Relaxed point defects in Ca3SiO5 (P63mc)

Each is one defect in a periodic cell, named by the atoms that it adds and removes. Nearby atoms may have rearranged, and its site needn't be the most stable one. Unless it was free, the lattice is the bulk crystal's, which may come from another functional.

One O vacancy (Ca36O59Si12), relaxed in r2SCAN:
107
Lattice="0 0 -10.928 0 -12.4589 0 -10.7897 6.2294 0" pbc="T T T"
Ca -0.014 -10.556 -10.893
Ca -9.169 -7.161 -10.9
Ca -5.242 -7.161 -10.901
Ca -1.961 -7.174 -10.922
Ca -3.612 -4.339 -10.901
Ca -8.848 -0.939 -10.893
Ca -5.576 -0.938 -10.9
Ca -1.639 -0.932 -10.904
Ca -7.205 1.886 -10.904
O -3.615 -8.832 -10.588
O -8.538 -4.921 -10.566
O -1.352 -4.912 -10.588
O -7.2 -2.604 -10.566
O -0.01 -2.601 -10.552
O -9.466 1.317 -10.557
O -4.946 1.309 -10.552
O -2.277 1.31 -10.557
O -5.866 -4.919 -10.524
O -0.008 -8.301 -10.056
O -7.194 -8.3 -10.019
O -3.602 -2.079 -10.019
O -3.582 -6.238 -9.489
O -7.209 0.008 -9.496
O -0.015 0.009 -9.496
Si -7.193 -8.296 -8.363
Si -0.154 -8.217 -8.37
Si -3.606 -2.082 -8.363
Ca -1.647 -11.499 -8.169
Ca -3.591 -8.135 -8.199
Ca -9.185 -5.251 -8.182
Ca -5.225 -5.289 -8.16
Ca -1.944 -5.282 -8.199
Ca -7.238 -1.879 -8.182
Ca -0.005 -1.864 -8.167
Ca -8.848 0.947 -8.169
Ca -5.582 0.936 -8.167
O -0.063 -9.802 -7.834
O -8.522 -7.508 -7.827
O -5.841 -7.534 -7.827
O -3.589 -3.633 -7.827
O -9.526 -1.274 -7.834
O -4.952 -1.324 -7.827
O -2.275 -1.303 -7.815
O -7.202 2.622 -7.815
O -3.62 -10.362 -7.277
O -7.213 -4.141 -7.317
O -0.03 -4.143 -7.277
O -0.004 -12.447 -6.769
O -3.47 -6.302 -6.778
O -7.206 -0.002 -6.769
Si -7.189 -4.155 -5.663
Si -0.004 -4.144 -5.622
Si -3.606 2.076 -5.622
Ca -0.002 -10.562 -5.458
Ca -5.209 -7.191 -5.453
Ca -3.57 -4.352 -5.453
Ca -8.837 -0.947 -5.458
Ca -9.155 -7.157 -5.443
Ca -5.573 -0.952 -5.443
Ca -1.632 -0.934 -5.438
Ca -7.2 1.881 -5.438
Ca -1.961 -7.174 -5.316
O -5.832 -4.939 -5.181
O -8.515 -4.926 -5.097
O -7.184 -2.621 -5.097
O -9.453 1.31 -5.101
O -4.941 1.296 -5.089
O -2.265 1.302 -5.101
O -10.786 3.631 -5.089
O -3.6 -8.851 -5.045
O -1.328 -4.916 -5.045
O -7.181 -8.295 -4.564
O -3.6 -2.092 -4.564
O -10.767 -2.089 -4.549
O 0 -12.441 -4.036
O -3.612 -6.22 -4.031
O -7.208 -0.009 -4.036
Si -7.199 -8.299 -2.909
Si -0.003 -8.304 -2.895
Si -3.605 -2.075 -2.909
Ca -1.635 -11.511 -2.71
Ca -3.624 -8.117 -2.68
Ca -9.169 -5.278 -2.701
Ca -5.236 -5.283 -2.722
Ca -1.975 -5.261 -2.68
Ca -7.207 -1.879 -2.701
Ca -0.003 -1.871 -2.713
Ca -8.831 0.942 -2.71
Ca -5.575 0.938 -2.713
O -8.537 -7.527 -2.372
O -5.869 -7.525 -2.353
O -1.358 -7.522 -2.411
O -3.611 -3.613 -2.353
O -4.943 -1.302 -2.372
O -2.268 -1.3 -2.374
O -7.201 2.614 -2.374
O -0.016 -9.839 -2.339
O -9.47 -1.296 -2.339
O -7.181 -4.16 -1.822
O -10.788 2.095 -1.833
O -3.612 2.065 -1.833
O -3.616 -6.218 -1.3
O -7.201 0.006 -1.301
O -0.009 0.004 -1.301
Si -7.197 -4.151 -0.165
Si -0.006 -4.139 -0.178
Si -3.612 2.075 -0.178
